Relaxed structures: amorphous SiO2/HfO2 with an oxide layer of 75% Bi and 25% Th

Each slab has the added oxide between SiO2 below and HfO2 above. Learned potentials melted, quenched and relaxed it. DFT then relaxed only its middle, for up to 12 steps.

A slab (Bi6Hf24O109Si24Th2), relaxed in r2SCAN:
165
Lattice="10.5 0 0 0 10.5 0 0 0 30" pbc="T T F"
O 0.204 5.249 5.351
O 2.096 7.242 5.485
O 9.776 2.42 5.606
O 10 7.893 5.707
O 7.37 8.236 5.69
O 7.091 1.838 5.752
O 4.869 7.239 5.821
O 8.949 10.359 5.816
Si 0.604 6.722 5.972
Si 8.625 1.405 6.238
Si 10.411 3.842 6.188
Si 3.409 7.758 6.329
Si 8.78 8.806 6.288
O 4.255 3.054 6.357
O 3.461 9.398 6.354
Si 6.324 7.329 6.542
Si 5.748 2.313 6.639
O 7.015 5.874 6.732
O 1.421 3.504 6.771
O 9.135 4.276 7.101
O 5.224 0.851 7.161
O 2.651 1.291 7.348
Si 2.862 2.906 7.278
Si 3.783 0.12 7.385
O 6.499 3.457 7.511
Si 7.624 4.631 7.556
O 0.657 6.54 7.589
O 3.221 7.095 7.808
O 8.755 1.414 7.881
O 8.639 8.682 7.937
O 6.136 8.044 8.006
Si 1.826 6.92 8.631
O 3.176 3.6 8.736
O 3.758 9.966 8.846
Si 7.291 8.768 8.896
O 7.843 4.937 9.119
O 7.026 10.352 9.144
O 1.53 8.396 9.178
Si 8.234 1.014 9.373
O 1.93 5.726 9.73
Si 2.582 9.432 9.917
O 9.432 0.246 10.123
Si 3.039 4.524 10.054
O 7.912 2.446 10.16
Bi 9.512 6.883 10.239
O 7.712 7.913 10.183
O 4.438 5.276 10.26
Si 7.945 4.074 10.515
O 1.499 10.405 10.658
O 3.356 8.553 11.013
O 9.213 4.795 11.226
Si 10.447 10.078 11.201
O 2.725 3.641 11.347
O 6.653 4.564 11.35
O 10.268 8.48 11.415
Si 5.419 5.594 11.504
O 5.575 7.236 11.453
Si 4.563 8.351 12.075
O 5.073 9.83 12.467
O 10.083 0.246 12.638
O 1.322 2.007 12.698
O 3.905 1.675 12.836
Si 2.722 2.81 12.768
O 4.824 5.282 12.971
O 3.976 7.669 13.441
Si 4.63 0.428 13.62
Si 0.26 1.309 13.681
O 2.673 3.763 14.043
Si 4.956 6.479 14.094
Bi 9.342 4.703 14.239
O 6.484 6.981 14.16
O 5.893 0.854 14.503
O 9.886 2.424 14.468
Bi 1.79 9.118 14.474
O 3.643 10.254 14.785
O 0.842 0.446 14.931
O 7.523 3.944 14.854
O 9.281 6.737 15.321
O 4.392 6.082 15.518
O 10.385 4.53 16.119
Bi 7.331 7.236 16.125
O 5.328 3.175 16.221
Th 3.279 4.235 16.152
O 1.155 8.254 16.22
Si 6.882 3.706 16.322
Th 5.585 0.769 16.695
Bi 10.422 2.427 16.732
O 2.036 2.472 16.943
Hf 0.181 6.612 16.92
O 7.086 5.171 17.045
O 7.487 2.364 17.085
O 6.921 9.54 17.053
O 1.993 5.718 17.17
O 9.018 6.909 18.113
O 3.8 0.744 18.505
O 3.634 4.027 18.71
O 1.005 0.721 18.838
O 0.951 7.253 18.848
O 8.8 0.538 18.884
O 6.301 0.625 18.945
O 8.912 3.893 18.872
O 3.676 7.303 18.856
Bi 2.401 9.187 18.866
O 1.085 3.942 19
O 6.559 7.456 18.97
Hf 2.365 2.258 19.119
O 6.372 3.901 19.08
Hf 7.624 5.595 19.132
Hf 7.491 9.385 19.062
Hf 2.424 5.69 19.244
Hf 7.695 2.266 19.312
O 9.091 9.022 20.285
Hf 4.921 0.54 20.448
Hf 10.252 0.452 20.378
Hf 5.039 7.443 20.387
Hf 10.244 3.943 20.469
Hf 4.958 3.974 20.463
Hf 10.245 7.407 20.462
O 3.883 9.285 20.469
O 3.801 2.247 20.629
O 9.084 5.758 20.587
O 3.871 5.685 20.73
O 9.127 2.203 20.759
O 1.094 9.207 20.796
O 6.374 9.306 20.814
O 1.147 2.203 20.889
O 6.368 2.183 20.935
O 1.144 5.72 20.91
O 6.384 5.725 20.862
O 5.236 0.468 22.548
O 10.488 0.469 22.547
O 5.236 3.968 22.55
O 10.487 3.967 22.545
O 5.237 7.467 22.546
O 10.486 7.474 22.546
O 2.515 0.472 22.741
O 7.765 0.466 22.747
O 2.515 3.971 22.743
O 7.763 3.965 22.743
O 2.514 7.473 22.739
O 7.764 7.469 22.745
Hf 1.401 2.221 23.03
Hf 6.649 2.215 23.033
Hf 1.401 5.723 23.027
Hf 6.65 5.717 23.032
Hf 1.398 9.223 23.028
Hf 6.65 9.218 23.033
Hf 3.984 0.469 24.133
Hf 9.238 0.467 24.135
Hf 3.986 3.97 24.135
Hf 9.237 3.966 24.13
Hf 3.984 7.471 24.13
Hf 9.237 7.47 24.133
O 0.032 2.221 24.503
O 5.281 2.218 24.507
O 0.033 5.722 24.5
O 5.283 5.722 24.506
O 0.028 9.223 24.502
O 5.275 9.218 24.5
O 2.839 2.222 24.559
O 8.09 2.218 24.56
O 2.84 5.723 24.554
O 8.092 5.717 24.555
O 2.834 9.222 24.558
O 8.085 9.218 24.566

A slab (Bi6Hf24O109Si24Th2), relaxed in r2SCAN:
165
Lattice="10.5 0 0 0 10.5 0 0 0 30" pbc="T T F"
O 7.592 0.254 5.508
O 5.003 0.852 5.499
O 8.409 8.034 5.514
O 10.147 10.115 5.734
O 2.281 0.068 5.785
O 4.732 4.597 5.948
O 7.334 5.437 5.886
Si 8.635 9.6 6.036
O 6.743 2.852 6.054
Si 6.46 1.243 6.169
O 2.041 4.934 6.222
Si 3.574 0.929 6.297
O 3.147 2.494 6.252
O 9.927 5.965 6.319
Si 8.407 6.592 6.344
Si 6.264 4.363 6.504
Si 3.355 4.049 6.637
Si 0.918 10.482 6.683
Si 0.693 5.272 7.09
O 0.814 1.424 7.405
O 8.428 9.501 7.645
O 3.861 0.274 7.773
O 6.341 0.931 7.761
O 0.218 3.897 7.755
O 7.872 6.981 7.836
O 0.94 9.397 7.887
O 5.873 8.886 7.952
O 6.105 4.55 8.135
O 3.555 4.084 8.262
O 1.153 6.205 8.317
Si 7.405 8.448 8.341
Si 5.293 10.36 8.414
Si 0.314 2.493 8.496
O 9.287 2.164 8.889
Si 4.897 4.13 9.176
Si 1.378 9.08 9.372
O 2.603 7.955 9.513
Si 1.393 6.833 9.758
O 1.175 2.56 9.902
O 5.154 2.748 9.938
O 7.551 8.601 9.94
O 5.195 0.11 10.017
O 0.26 8.026 9.979
O 4.658 5.356 10.197
O 1.785 10.344 10.224
Si 8.689 2.354 10.371
O 7.381 1.441 10.585
O 8.237 3.914 10.562
Si 5.77 1.482 10.733
O 1.589 5.958 11.076
O 8.323 6.523 11.339
Si 7.38 7.874 11.366
O 9.781 1.887 11.487
Si 0.902 2.279 11.528
O 5.804 7.428 11.501
Si 5.096 5.965 11.627
Si 7.972 4.998 11.741
Bi 2.927 9.98 11.916
O 6.348 4.974 12.072
O 1.854 1.218 12.344
O 5.392 1.486 12.287
O 1.062 3.591 12.454
O 3.731 6.079 12.527
Si 2.12 6.531 12.536
O 1.895 8.154 12.629
O 7.904 8.722 12.631
O 8.914 4.55 12.966
Bi 7.207 2.426 13.566
O 1.098 5.982 13.721
Hf 0.051 4.089 14.12
Th 9.475 7.885 14.118
O 4.753 8.306 14.349
O 10.492 2.139 14.486
O 6.383 4.113 14.544
O 10.322 9.954 14.482
Bi 6.207 9.974 14.571
Bi 3.919 2.761 14.658
O 7.876 6.404 14.716
O 8.162 0.935 14.914
O 5.685 1.6 14.868
Si 9.773 0.851 15.121
O 3.53 5.884 15.319
Si 7.486 4.977 15.379
O 8.879 4.106 15.528
Si 4.203 7.358 15.503
O 3.351 0.919 15.649
O 0.266 7.488 16.004
O 0.857 4.506 16.088
O 8.411 8.56 16.113
O 2.904 8.077 16.216
Bi 1.939 10.025 16.325
O 4.439 3.384 16.541
Hf 1.84 6.188 16.467
O 10.167 0.831 16.732
O 5.332 7.043 16.659
O 5.881 9.906 16.678
O 6.939 5.039 16.908
Hf 6.777 8.254 17.334
Hf 5.078 4.965 17.693
Hf 9.803 8.072 17.701
Bi 9.65 4.463 17.79
Th 4.59 1.373 17.854
O 3.084 5.733 18.058
O 3.041 10.126 18.182
O 2.773 2.461 18.287
O 0.67 6.649 18.331
O 8.297 6.863 18.269
O 8.34 9.668 18.424
O 8.707 2.552 18.482
Hf 9.666 0.733 18.686
O 0.431 9.427 18.679
O 5.764 3.274 18.765
O 6.129 8.338 19.222
O 5.58 5.806 19.404
O 0.713 4.295 19.466
O 6.081 0.892 19.615
Hf 2.064 6.04 19.789
O 0.7 1.143 19.859
Hf 7.237 2.672 19.932
Hf 2.054 9.893 19.929
Hf 1.974 2.781 19.989
Hf 7.282 6.384 20.036
Hf 7.162 9.759 20.112
O 8.102 4.54 20.383
O 2.667 7.966 20.351
O 8.474 0.939 20.487
O 3.196 0.979 20.531
O 3.099 4.47 20.533
O 8.344 8.069 20.626
O 1.899 2.751 22.141
O 1.896 6.255 22.145
O 1.895 9.746 22.141
O 7.148 2.754 22.152
O 7.143 6.256 22.158
O 7.142 9.749 22.154
O 4.428 2.75 22.342
O 9.675 2.752 22.346
O 4.426 6.25 22.339
O 9.672 6.252 22.346
O 4.423 9.748 22.347
O 9.671 9.747 22.35
Hf 3.314 0.998 22.624
Hf 8.562 0.999 22.636
Hf 3.312 4.499 22.623
Hf 8.56 4.5 22.638
Hf 3.309 7.998 22.627
Hf 8.556 8 22.64
Hf 0.652 2.748 23.729
Hf 5.897 2.748 23.735
Hf 0.647 6.248 23.732
Hf 5.892 6.249 23.739
Hf 0.651 9.746 23.731
Hf 5.896 9.748 23.739
O 1.945 0.996 24.095
O 7.192 1.001 24.107
O 1.946 4.495 24.098
O 7.192 4.497 24.113
O 1.946 8.001 24.105
O 7.192 8.004 24.118
O 4.75 1 24.158
O 10.005 1 24.158
O 4.749 4.502 24.155
O 10.005 4.502 24.16
O 4.749 7.996 24.158
O 10.003 7.996 24.162

A slab (Bi6Hf24O109Si24Th2), relaxed in r2SCAN:
165
Lattice="10.5 0 0 0 10.5 0 0 0 30" pbc="T T F"
O 1.678 7.81 5.34
O 2.26 10.498 5.572
O 1.025 2.388 5.782
O 1.518 5.007 5.837
O 9.948 6.637 5.805
O 4.038 8.484 5.992
O 7.526 5.428 6.111
Si 1.042 6.544 6.121
Si 2.509 8.99 6.098
Si 2.102 1.363 6.447
O 3.497 2.172 6.437
O 5.747 3.474 6.512
O 9.637 4.157 6.53
O 5.216 6.1 6.472
O 5.687 0.768 6.597
Si 0.705 3.779 6.557
Si 9.001 5.64 6.659
Si 6.244 4.941 6.958
Si 4.938 7.596 7
Si 4.978 2.168 7.052
O 6.199 8.6 7.272
O 1.365 6.654 7.72
O 2.074 9.091 7.65
Si 6.011 10.142 7.739
O 1.629 1.094 7.996
O 0.963 3.523 8.159
O 8.922 6.267 8.151
O 7.383 0.137 8.406
O 4.189 7.248 8.368
O 9.574 1.588 8.456
O 6.573 4.87 8.565
Si 1.471 7.997 8.645
O 4.911 2.234 8.695
Si 0.591 2.062 8.799
O 4.709 10.22 8.764
O 10.448 8.305 9.072
Si 8.236 1.189 9.274
O 7.385 2.555 9.396
Si 9.295 7.203 9.426
Si 4.671 1.003 9.723
Si 6.628 3.889 9.849
Si 3.917 7.5 9.986
O 2.312 7.781 9.985
O 8.087 8.04 10.137
O 0.932 1.9 10.368
O 3.442 1.566 10.583
O 5.186 3.727 10.646
O 9.708 6.244 10.669
O 8.669 0.765 10.785
O 4.298 6.191 10.795
O 5.809 0.889 10.868
O 7.595 4.609 10.932
O 4.546 8.723 10.915
O 10.223 3.883 11.024
Si 3.898 2.958 11.332
Si 1 3.03 11.533
O 2.512 3.765 11.474
Si 9.106 4.955 11.459
Si 8.023 8.077 11.776
O 7.362 9.506 12.176
Si 8.206 0.375 12.283
O 7.052 6.918 12.379
Si 5.57 1.122 12.476
Si 4.152 8.965 12.493
Bi 5.317 5.781 12.616
O 4.611 2.432 12.727
O 2.569 9.066 12.676
O 9.281 7.967 12.783
O 7.102 1.402 12.981
O 0.788 2.703 13.081
O 8.998 4.967 13.06
O 4.844 10.326 13.08
O 9.464 0.325 13.279
O 4.677 7.714 13.415
Bi 1.327 7.687 13.622
Th 9.807 3.424 14.623
Th 8.117 7.109 14.743
O 0.787 9.394 14.789
Si 9.938 10.298 14.777
O 5.908 5.852 14.917
O 2.687 6.965 15.123
O 9.909 5.905 15.393
O 8.811 9.325 15.457
O 10.053 1.199 15.595
Hf 4.593 7.451 15.699
O 6.258 8.602 15.655
O 8.042 3.844 15.93
O 0.371 3.824 16.617
Hf 6.295 4.707 16.675
Bi 7.125 10.23 16.726
O 7.733 6.354 16.777
Bi 2.728 4.575 16.851
O 4.789 3.336 17.032
O 3.816 8.452 17.211
Hf 9.307 5.191 17.295
O 4.907 6.158 17.313
Bi 1.255 8.27 17.459
Bi 0.964 1.535 17.597
O 10.257 6.82 18.103
O 0.229 10.011 18.129
O 7.168 4.54 18.428
O 6.005 1.036 18.48
O 2.519 3.257 18.492
O 2.587 5.838 18.534
O 2.978 0.681 18.581
O 7.442 9.357 18.567
Hf 4.388 2.154 18.749
Hf 4.085 7.299 18.942
O 9.952 1.788 19.062
O 9.813 4.644 19.209
O 2.313 8.343 19.396
O 4.822 8.9 19.953
Hf 6.362 10.274 20.034
O 4.655 3.592 20.093
Hf 9.903 6.544 20.138
O 9.681 8.434 20.099
Hf 9.874 10.301 20.072
Hf 2.989 10.064 20.246
Hf 2.658 4.571 20.286
Hf 6.555 4.606 20.325
Hf 9.818 3.181 20.519
O 4.579 6.082 20.563
O 8.123 0.556 20.747
O 4.596 0.866 20.68
O 1.171 0.401 20.751
O 1.281 3.305 20.832
O 7.854 3.264 20.797
O 1.223 6.065 20.812
O 8.01 6.093 20.763
O 2.875 4.765 22.394
O 6.377 4.765 22.396
O 9.878 4.766 22.398
O 2.877 10.015 22.383
O 6.374 10.017 22.384
O 9.877 10.02 22.382
O 2.876 2.041 22.578
O 6.376 2.042 22.581
O 9.876 2.046 22.579
O 2.877 7.289 22.589
O 6.378 7.289 22.587
O 9.877 7.292 22.578
Hf 1.126 0.926 22.865
Hf 4.625 0.925 22.864
Hf 8.127 0.928 22.864
Hf 1.126 6.174 22.878
Hf 4.627 6.175 22.879
Hf 8.127 6.174 22.88
Hf 2.877 3.507 23.974
Hf 6.376 3.507 23.976
Hf 9.877 3.508 23.977
Hf 2.877 8.763 23.97
Hf 6.378 8.764 23.97
Hf 9.877 8.762 23.965
O 4.625 4.8 24.349
O 1.125 10.053 24.336
O 4.625 10.054 24.337
O 8.123 10.053 24.333
O 1.126 2.358 24.396
O 4.625 2.358 24.394
O 8.126 2.358 24.398
O 1.128 4.801 24.35
O 8.126 4.8 24.352
O 1.122 7.613 24.4
O 4.627 7.613 24.403
O 8.13 7.614 24.4

A slab (Bi6Hf24O109Si24Th2), relaxed in r2SCAN:
165
Lattice="10.5 0 0 0 10.5 0 0 0 30" pbc="T T F"
O 5.72 2.302 5.343
O 0.426 2.668 5.278
O 3.056 2.138 5.401
O 8.345 2.953 5.431
O 6.562 4.777 5.909
Si 6.883 3.196 6.039
Si 9.728 3.36 6.139
Si 4.426 1.811 6.191
Si 1.737 2.535 6.234
O 4.343 6.039 6.233
O 10.031 4.957 6.264
O 3.531 8.483 6.312
O 1.696 6.511 6.412
O 4.562 0.267 6.568
Si 3.181 6.99 6.813
O 1.871 3.975 7.003
Si 5.746 5.693 6.958
Si 0.891 5.282 7.104
O 1.403 1.349 7.31
O 6.633 6.939 7.446
Si 4.098 9.515 7.434
O 4.299 2.592 7.615
O 6.863 2.815 7.633
O 9.836 2.84 7.693
O 9.449 0.381 8.168
Si 0.095 1.511 8.266
O 5.412 4.876 8.319
O 5.341 8.984 8.324
Si 5.512 3.273 8.434
O 3.284 7.019 8.448
O 7.892 8.933 8.495
O 0.522 5.616 8.643
O 2.936 9.624 8.586
Si 6.588 8.017 8.65
Si 8.595 10.114 9.275
Si 2.734 8.215 9.459
O 0.649 1.746 9.758
O 7.432 0.534 9.914
O 5.514 3.015 10.021
O 1.269 7.686 10
Si 0.286 6.341 10.063
O 6.629 7.278 10.085
O 9.191 6.597 10.329
O 9.59 9.637 10.463
O 3.659 8.633 10.736
O 2.819 0.709 11.009
Si 7.689 6.428 11.003
O 7.188 4.869 11.064
Si 1.432 1.553 11.153
O 0.7 5.346 11.271
Si 6.96 0.719 11.449
Si 6.245 3.57 11.391
O 5.441 0.085 11.538
Si 3.871 10.063 11.509
O 7.133 2.271 11.826
O 1.801 2.99 11.798
Si 9.682 10.121 12.01
O 0.371 0.755 12.111
O 8.127 0.028 12.39
Si 1.3 4.402 12.437
O 7.646 7.098 12.48
O 5.233 3.739 12.627
O 10.164 8.984 13.029
O 3.515 9.712 13.04
O 2.487 5.26 13.11
O 0.175 4.025 13.565
Bi 8.972 7.467 14.06
Si 2.782 6.224 14.396
O 4.252 6.839 14.413
Bi 5.306 8.78 14.4
Bi 1.813 9.626 14.44
O 6.136 0.686 14.535
O 9.508 1.772 14.487
Bi 5.206 2.661 14.475
O 1.665 7.461 14.502
Si 0.019 2.985 14.828
O 7.192 3.071 14.909
O 7.875 9.095 14.972
Hf 8.014 0.832 15.37
O 1.43 2.448 15.433
O 3.656 9.593 15.504
O 2.451 5.258 15.706
O 8.046 6.413 16.111
O 9.983 3.81 16.185
O 5.384 4.653 16.6
O 9.537 10.337 16.561
Th 7.585 4.266 16.737
O 5.628 8.438 16.725
O 1.467 9.312 16.911
Bi 0.851 6.865 16.979
O 7.5 1.695 17.154
Bi 7.716 8.271 17.216
Hf 1.233 3.155 17.377
Hf 3.692 5.177 17.413
O 2.904 7.141 17.409
Hf 3.771 8.978 17.437
Si 0.313 10.307 17.532
O 0.861 1.281 17.938
O 3.162 3.312 18.086
O 1.385 5.144 18.105
O 3.716 0.218 18.274
O 7.172 3.825 18.952
O 0.017 9.794 19.044
O 7.022 9.944 19
Hf 7.056 1.485 19.131
O 10.376 6.998 19.06
O 0.149 3.357 19.2
O 7.469 6.944 19.183
O 4.01 5.43 19.394
O 3.849 8.476 19.51
O 5.172 1.746 19.948
Hf 0.493 5.204 20.049
Hf 3.829 0.071 20.204
O 8.65 1.521 20.213
Hf 3.822 3.352 20.234
Th 0.308 1.468 20.419
O 2.585 1.702 20.437
Hf 7.119 5.269 20.363
Hf 0.366 8.39 20.475
Hf 7.069 8.543 20.483
Hf 3.805 6.954 20.739
O 1.73 6.841 20.774
O 9.073 4.992 20.919
O 2.059 4.262 20.989
O 5.801 6.89 20.982
O 8.995 9.072 21.022
O 1.885 9.726 20.979
O 5.486 4.247 21.073
O 5.493 9.693 21.086
O 0.256 2.968 22.64
O 3.759 2.968 22.636
O 7.266 2.966 22.64
O 0.256 8.22 22.629
O 3.757 8.221 22.63
O 7.261 8.215 22.631
O 0.256 0.247 22.823
O 3.76 0.247 22.826
O 7.259 0.243 22.821
O 0.254 5.494 22.831
O 3.756 5.493 22.833
O 7.259 5.493 22.832
Hf 2.004 4.379 23.122
Hf 5.507 4.381 23.123
Hf 9.006 4.376 23.126
Hf 2.006 9.632 23.11
Hf 5.508 9.63 23.113
Hf 9.007 9.626 23.109
Hf 0.256 1.711 24.219
Hf 3.759 1.715 24.218
Hf 7.26 1.708 24.219
Hf 0.255 6.968 24.215
Hf 3.754 6.969 24.216
Hf 7.257 6.966 24.218
O 2.007 0.565 24.638
O 5.511 0.565 24.642
O 9.005 0.56 24.639
O 2.009 3.006 24.593
O 5.506 3.007 24.593
O 9.008 3.003 24.601
O 2.004 5.819 24.646
O 5.506 5.821 24.645
O 9.005 5.817 24.649
O 2.003 8.26 24.582
O 5.503 8.261 24.588
O 9.007 8.258 24.587

A slab (Bi6Hf24O109Si24Th2), relaxed in r2SCAN:
165
Lattice="10.5 0 0 0 10.5 0 0 0 30" pbc="T T F"
O 8.34 2.939 5.268
O 9.342 5.638 5.508
O 2.795 9.296 5.699
O 0.24 7.899 5.832
O 4.373 0.968 5.856
O 0.444 3.66 5.866
Si 9.357 4.074 5.954
O 2.63 5.498 5.973
O 7.881 7.636 6.229
O 5.598 9.187 6.279
O 5.832 3.13 6.397
Si 9.432 7.019 6.375
Si 4.148 9.952 6.404
O 2.979 3.093 6.473
Si 1.805 4.212 6.598
O 5.072 6.774 6.566
Si 1.552 8.604 6.571
Si 4.413 2.364 6.705
Si 7.42 2.819 6.676
Si 6.339 7.835 6.843
Si 3.541 6.37 7.021
O 8.438 3.956 7.352
O 2.469 7.542 7.436
O 0.802 9.751 7.435
O 7.462 1.465 7.61
O 9.897 6.681 7.915
O 3.784 10.035 7.996
O 1.189 4.68 8.055
O 4.423 2.023 8.293
O 3.766 5.393 8.296
O 6.7 7.83 8.42
Si 0.62 0.262 8.674
O 9.77 1.144 8.661
O 1.883 1.278 8.675
Si 3.447 0.871 8.858
Si 0.252 5.694 8.916
Si 8.202 1.289 9.064
O 5.791 4.022 9.663
Si 4.526 5.06 9.695
O 7.758 5.999 9.687
O 1.103 6.744 9.841
Si 6.619 7.115 9.848
O 7.108 0.324 9.88
O 8.1 2.676 9.862
O 9.943 4.83 10.041
O 0.624 9.848 9.997
O 5.197 6.454 10.171
O 4.21 0.603 10.296
Si 6.863 3.332 10.669
O 3.427 4.452 10.688
Si 5.805 0.635 10.892
Si 8.681 5.414 10.863
O 3.155 8.012 10.914
O 7.023 8.045 11.107
Si 1.805 7.184 11.231
O 6.089 2.148 11.467
O 7.685 4.368 11.644
Si 0.239 9.724 11.553
O 9.167 9.407 11.745
O 9.108 6.652 11.837
Si 8.297 8.066 12.094
O 0.958 8.358 12.11
O 5.645 10.094 12.101
O 1.721 3.152 12.195
Si 2.73 4.449 12.166
O 1.913 5.878 12.207
O 0.707 0.597 12.261
Bi 3.628 9.401 12.418
Si 0.955 2.023 13.086
O 3.844 4.33 13.306
O 4.224 7.767 13.512
O 10.015 2.592 13.554
O 8.008 8.115 13.688
O 1.848 1.607 14.359
Bi 5.563 8.047 15.039
Bi 9.723 8.129 15.005
Bi 4.959 3.975 15.062
Bi 9.034 2.314 15.379
O 6.079 6.037 15.396
O 9.244 10.076 15.689
O 3.407 4.667 16.113
O 8.729 4.371 16.236
Hf 2.12 1.427 16.313
O 0.72 5.766 16.327
O 2.179 9.939 16.256
O 4.026 1.816 16.374
O 3.701 7.786 16.404
O 8.33 7.652 16.475
O 0.301 2.603 16.58
O 7.155 1.02 16.959
Hf 7.419 5.738 16.996
Hf 2.511 6.06 17.087
Hf 7.931 9.751 17.195
Si 2.823 8.886 17.283
O 6.146 8.837 17.406
O 6.103 4.298 17.45
Hf 10.341 4.509 17.614
O 1.797 7.854 17.996
Th 5.322 1.419 18.256
O 1.739 1.103 18.371
O 8.966 5.677 18.538
O 3.7 9.603 18.52
O 1.555 5.09 18.698
O 4.044 3.242 18.821
O 6.599 6.512 18.769
O 9.13 10.079 18.804
O 4.047 6.449 18.852
O 9.736 2.947 19.068
Hf 5.405 8.215 19.198
Hf 10.462 1.101 19.299
Hf 5.371 4.729 19.335
O 6.601 2.72 19.545
O 6.351 10.219 19.537
Th 2.254 6.734 20.349
Bi 2.6 3.013 20.375
Hf 8.135 6.446 20.392
Hf 8.229 3.221 20.522
O 1.387 8.66 20.504
Hf 2.685 10.114 20.496
Hf 8 9.76 20.588
O 6.872 4.875 20.727
O 6.786 8.063 20.664
O 1.141 0.947 20.846
O 3.929 1.288 20.825
O 8.942 1.223 20.905
O 9.243 8.175 20.943
O 4.003 8.39 20.871
O 3.939 4.785 20.962
O 9.413 4.864 21.027
O 2.856 3.026 22.626
O 8.108 3.025 22.616
O 2.858 6.524 22.628
O 8.109 6.525 22.616
O 2.856 10.027 22.627
O 8.107 10.026 22.617
O 0.135 3.022 22.817
O 5.382 3.021 22.822
O 0.136 6.523 22.815
O 5.383 6.52 22.82
O 0.134 10.021 22.818
O 5.382 10.021 22.822
Hf 4.269 1.272 23.114
Hf 9.521 1.271 23.102
Hf 4.269 4.771 23.113
Hf 9.521 4.772 23.101
Hf 4.271 8.271 23.112
Hf 9.522 8.271 23.101
Hf 1.604 3.021 24.209
Hf 6.858 3.02 24.203
Hf 1.604 6.521 24.209
Hf 6.858 6.52 24.203
Hf 1.604 10.02 24.209
Hf 6.858 10.02 24.204
O 0.458 1.271 24.63
O 2.899 1.274 24.586
O 5.712 1.27 24.635
O 8.151 1.274 24.574
O 0.457 4.772 24.631
O 2.898 4.771 24.585
O 5.711 4.771 24.634
O 8.151 4.773 24.572
O 0.457 8.27 24.631
O 2.899 8.273 24.583
O 5.711 8.27 24.634
O 8.15 8.273 24.571

A slab (Bi6Hf24O109Si24Th2), relaxed in r2SCAN:
165
Lattice="10.5 0 0 0 10.5 0 0 0 30" pbc="T T F"
O 6.88 1.986 5.398
O 9.453 3.037 5.387
O 0.9 5.006 5.491
O 8.8 5.603 5.612
O 7.811 8.13 5.633
O 8.746 0.333 5.771
O 3.539 5.602 5.789
O 6.226 5.941 5.891
O 4.389 0.881 6.05
Si 8.409 1.913 5.973
Si 9.922 4.499 6.007
O 1.839 7.519 6.002
O 4.967 3.49 6.096
Si 7.684 6.596 6.234
Si 5.539 1.998 6.32
Si 2.026 5.938 6.255
O 10.185 8.838 6.32
O 2.057 10.131 6.302
Si 4.941 5.082 6.407
Si 8.664 9.329 6.381
Si 1.22 8.806 6.744
Si 3.386 0.126 7.091
O 8.416 2.32 7.545
O 10.035 4.465 7.636
O 7.998 6.759 7.848
O 3.985 9.291 7.777
O 5.978 1.661 7.866
O 1.813 5.718 7.855
O 8.048 9.364 7.901
O 4.933 5.23 8.011
O 3.024 1.074 8.335
O 1.68 3.224 8.433
O 1.264 8.725 8.366
Si 0.859 4.606 8.55
O 5.887 7.891 8.56
Si 7.259 2.281 8.66
Si 7.469 8.053 8.7
Si 4.512 8.521 9.078
Si 2.763 2.363 9.251
O 6.715 3.685 9.295
Si 5.216 4.346 9.335
O 4.141 3.158 9.466
O 3.563 7.325 9.573
O 10.046 10.052 9.718
O 7.866 1.294 9.817
Si 0.75 8.964 9.858
O 0.474 4.979 10.064
O 7.766 8.194 10.284
O 4.79 9.53 10.305
Si 9.12 0.582 10.58
O 4.997 5.327 10.616
O 0.38 7.541 10.565
O 2.173 2.095 10.731
O 1.927 9.62 10.757
Si 3.893 6.478 10.916
O 10.062 1.779 11.125
Si 0.877 6.114 11.162
O 2.479 5.922 11.418
Si 0.999 1.983 11.831
Si 7.764 8.777 11.823
O 8.621 10.165 11.821
Si 4.829 9.111 11.869
O 4.505 7.509 12.013
O 6.319 9.351 12.387
Si 2.12 9.802 12.366
O 0.229 5.75 12.589
O 3.728 9.981 12.664
O 1.378 0.703 12.767
O 8.174 7.629 12.83
O 0.919 3.217 12.856
O 1.518 8.587 13.161
Si 0.219 4.468 13.634
O 9.177 4.334 14.058
Th 8.308 6.353 14.663
O 1.069 4.783 14.985
Bi 1.952 7.539 14.995
O 10.306 7.519 15.057
Bi 6.812 10.279 15.522
Bi 1.246 1.127 15.614
O 6.392 5.67 15.898
O 5.173 8.935 15.902
O 7.708 8.077 16.042
O 1.739 9.387 16.157
O 9.92 0.343 16.279
O 5.265 1.104 16.256
Bi 5.707 3.37 16.649
O 0.168 2.75 16.719
O 7.651 2.753 16.705
Hf 0.385 4.749 16.948
O 9.22 5.838 16.912
Hf 5.701 7.302 16.887
Th 9.976 8.567 17.037
O 1.372 6.503 17.054
O 2.661 1.693 17.239
O 3.931 6.743 17.417
O 7.824 10.388 17.424
Bi 3.937 10.343 17.572
Hf 9.051 1.722 17.665
O 5.916 4.17 18.642
Bi 7.909 5.565 18.716
O 0.328 1.043 18.818
O 9.338 3.894 18.848
O 1.433 4.407 18.809
O 6.076 8.063 18.77
O 5.613 0.529 18.905
Hf 2.436 6.778 18.852
O 0.728 7.995 18.93
O 8.671 8.173 18.885
Hf 2.006 2.216 19.097
Hf 7.333 9.781 19.367
O 8.361 1.155 19.54
O 3.394 8.375 19.568
O 2.999 0.609 19.711
O 3.647 2.949 20.142
O 3.798 5.917 20.151
Hf 0.052 4.532 20.448
O 9.115 5.993 20.437
Hf 5.066 4.357 20.472
Hf 4.965 7.699 20.494
Hf 10.027 7.932 20.518
Hf 10.027 0.649 20.637
Hf 4.745 1.11 20.577
O 0.73 2.579 20.915
O 1.066 6.21 20.937
O 8.721 9.562 20.894
O 6.22 6.064 20.978
O 5.913 9.61 20.989
O 6.066 2.61 21.064
O 0.755 9.613 21.057
O 4.949 0.868 22.659
O 10.198 0.865 22.655
O 4.948 4.365 22.66
O 10.197 4.36 22.651
O 4.948 7.865 22.658
O 10.196 7.864 22.651
O 2.229 0.864 22.85
O 2.228 4.367 22.846
O 7.479 0.869 22.853
O 7.477 4.367 22.853
O 2.228 7.865 22.851
O 7.477 7.868 22.858
Hf 1.114 2.614 23.132
Hf 6.363 2.618 23.142
Hf 1.115 6.113 23.133
Hf 6.365 6.117 23.143
Hf 1.115 9.615 23.135
Hf 6.366 9.619 23.141
Hf 3.701 0.864 24.242
Hf 8.953 0.867 24.242
Hf 3.699 4.365 24.242
Hf 8.953 4.365 24.24
Hf 3.702 7.864 24.243
Hf 8.955 7.865 24.243
O 4.999 2.615 24.619
O 10.251 2.616 24.611
O 5 6.116 24.618
O 10.251 6.113 24.608
O 4.999 9.614 24.615
O 10.251 9.61 24.611
O 2.556 2.617 24.658
O 7.808 2.618 24.667
O 2.556 6.114 24.664
O 7.81 6.116 24.669
O 2.557 9.616 24.665
O 7.809 9.621 24.669
